Relaxed point defects in KGaH2 (Pnma)

Each is one defect in a periodic cell, named by the atoms that it adds and removes. Nearby atoms may have rearranged, and its site needn't be the most stable one. Unless it was free, the lattice is the bulk crystal's, which may come from another functional.

One interstitial H atom (Ga16H33K16, charge -1), loosely relaxed in r2SCAN:
65
Lattice="-7.1899 -8.8553 0 7.1899 -8.8553 0 -7.1899 0 8.942" pbc="T T T"
H -1.961 -14.395 0.13
H 5.235 -9.969 0.133
Ga 0.548 -16.605 0.301
Ga 0.511 -12.165 0.341
Ga 0.522 -3.336 0.336
Ga -0.154 -7.747 0.584
K 2.68 -9.752 1.334
K 2.689 -5.764 1.323
K -4.391 -9.969 1.512
H -1.548 -7.744 1.471
K -4.386 -5.547 1.505
H -6.401 -7.755 1.924
H 0.851 -7.757 1.888
H 0.732 -12.174 1.966
H 0.739 -3.323 1.962
H -2.769 -16.601 2.494
H -2.828 -12.14 2.484
H -2.819 -3.348 2.476
H -3.266 -7.756 2.645
K -0.854 -14.396 2.949
K -8.038 -9.945 2.948
K -0.917 -9.918 2.966
K -0.913 -5.569 2.957
Ga -3.118 -16.602 4.095
Ga -3.147 -12.172 4.091
Ga -3.142 -3.326 4.083
H -5.676 -14.398 4.293
H 1.522 -9.947 4.283
Ga -3.275 -7.749 4.25
H -5.695 -9.994 4.377
H -5.694 -5.491 4.361
H -1.563 -12.187 4.616
H -1.624 -7.749 4.552
H -1.557 -3.324 4.612
Ga -4.071 -14.39 4.728
H -8.743 -7.748 4.653
Ga -4.065 -1.111 4.726
Ga -4.112 -9.999 4.865
Ga -4.113 -5.501 4.856
K 0.907 -7.756 5.948
K -6.309 -12.216 5.988
K -6.313 -3.292 5.979
H -4.323 -14.399 6.36
K -6.129 -7.757 6.368
H -4.323 -1.109 6.355
H -4.383 -10.149 6.472
H -4.386 -5.348 6.463
H -7.811 -10.024 6.921
H -7.793 -5.477 6.917
H -7.841 -14.378 6.968
H -0.651 -9.971 6.964
K -9.892 -12.243 7.35
K -2.707 -12.101 7.365
K -9.895 -7.744 7.37
K -2.517 -7.748 7.362
Ga -7.566 -14.383 8.596
Ga -7.7 -10.016 8.564
H -4.658 -7.761 8.6
Ga -7.688 -5.483 8.558
Ga -7.561 -1.119 8.591
H -5.084 -12.131 8.829
H -12.235 -7.748 8.784
H -5.071 -3.365 8.827
H -9.337 -10.154 8.859
H -9.324 -5.341 8.854
